Relaxed crystal structures

CaInTeI2 (P-3m1), relaxed in r2SCAN+rVV10:
{"group": "P-3m1", "cell": {"a": 4.39, "c": 22.941}, "sites": [["In", "2c", 0, 0, 0.0605], ["Te", "2d", "1/3", "2/3", 0.1187], ["I", "2d", "2/3", "1/3", 0.2671], ["Ca", "2c", 0, 0, 0.3459], ["I", "2d", "1/3", "2/3", 0.4246]]}

Mg2InTe2I3 (P3m1), relaxed in r2SCAN+rVV10:
{"group": "P3m1", "cell": {"a": 4.272, "c": 17.418}, "sites": [["Te", "1a", 0, 0, 0], ["In", "1b", "1/3", "2/3", 0.0787], ["Te", "1b", "1/3", "2/3", 0.2338], ["Mg", "1a", 0, 0, 0.3178], ["I", "1c", "2/3", "1/3", 0.4145], ["I", "1b", "1/3", "2/3", 0.6144], ["Mg", "1a", 0, 0, 0.7064], ["I", "1c", "2/3", "1/3", 0.8014]]}

In3AsTe2I2 (P3m1), relaxed in r2SCAN+rVV10:
{"group": "P3m1", "cell": {"a": 4.347, "c": 17.835}, "sites": [["Te", "1a", 0, 0, 0], ["In", "1b", "1/3", "2/3", 0.0743], ["As", "1b", "1/3", "2/3", 0.2195], ["In", "1c", "2/3", "1/3", 0.2681], ["I", "1c", "2/3", "1/3", 0.4189], ["Te", "1a", 0, 0, 0.5966], ["In", "1b", "1/3", "2/3", 0.6701], ["I", "1b", "1/3", "2/3", 0.8202]]}

In3AsTe2Br2 (P3m1), relaxed in r2SCAN+rVV10:
{"group": "P3m1", "cell": {"a": 4.331, "c": 16.963}, "sites": [["Te", "1a", 0, 0, 0], ["In", "1b", "1/3", "2/3", 0.0779], ["As", "1b", "1/3", "2/3", 0.2309], ["In", "1c", "2/3", "1/3", 0.2812], ["Br", "1c", "2/3", "1/3", 0.4285], ["Te", "1a", 0, 0, 0.6019], ["In", "1b", "1/3", "2/3", 0.6783], ["Br", "1b", "1/3", "2/3", 0.825]]}

Ga3AsTe2Br2 (P3m1), relaxed in r2SCAN+rVV10:
{"group": "P3m1", "cell": {"a": 4.062, "c": 32.992}, "sites": [["Te", "1a", 0, 0, 0], ["Ga", "1b", "1/3", "2/3", 0.0373], ["As", "1b", "1/3", "2/3", 0.1101], ["Ga", "1c", "2/3", "1/3", 0.1348], ["As", "1c", "2/3", "1/3", 0.208], ["Ga", "1a", 0, 0, 0.232], ["Br", "1a", 0, 0, 0.3019], ["Te", "1b", "1/3", "2/3", 0.3967], ["Ga", "1c", "2/3", "1/3", 0.4334], ["Br", "1c", "2/3", "1/3", 0.5029], ["Te", "1a", 0, 0, 0.5976], ["Ga", "1b", "1/3", "2/3", 0.6343], ["Br", "1b", "1/3", "2/3", 0.7038], ["Te", "1a", 0, 0, 0.7989], ["Ga", "1b", "1/3", "2/3", 0.8357], ["Br", "1b", "1/3", "2/3", 0.9052]]}

In3AsTe2Br2 (P3m1), relaxed in r2SCAN+rVV10:
{"group": "P3m1", "cell": {"a": 4.33, "c": 33.96}, "sites": [["Te", "1a", 0, 0, 0], ["In", "1b", "1/3", "2/3", 0.0389], ["As", "1b", "1/3", "2/3", 0.1153], ["In", "1c", "2/3", "1/3", 0.1415], ["As", "1c", "2/3", "1/3", 0.2182], ["In", "1a", 0, 0, 0.2435], ["Br", "1a", 0, 0, 0.3171], ["Te", "1b", "1/3", "2/3", 0.4037], ["In", "1c", "2/3", "1/3", 0.4419], ["Br", "1c", "2/3", "1/3", 0.5152], ["Te", "1a", 0, 0, 0.6017], ["In", "1b", "1/3", "2/3", 0.64], ["Br", "1b", "1/3", "2/3", 0.7132], ["Te", "1a", 0, 0, 0.8009], ["In", "1b", "1/3", "2/3", 0.8392], ["Br", "1b", "1/3", "2/3", 0.9125]]}

In3AsTe2Br2 (P3m1), relaxed in r2SCAN:
{"group": "P3m1", "cell": {"a": 4.365, "c": 17.302}, "sites": [["Te", "1a", 0, 0, 0], ["In", "1b", "1/3", "2/3", 0.0759], ["As", "1b", "1/3", "2/3", 0.2263], ["In", "1c", "2/3", "1/3", 0.2755], ["Br", "1c", "2/3", "1/3", 0.4199], ["Te", "1a", 0, 0, 0.6003], ["In", "1b", "1/3", "2/3", 0.6747], ["Br", "1b", "1/3", "2/3", 0.8186]]}
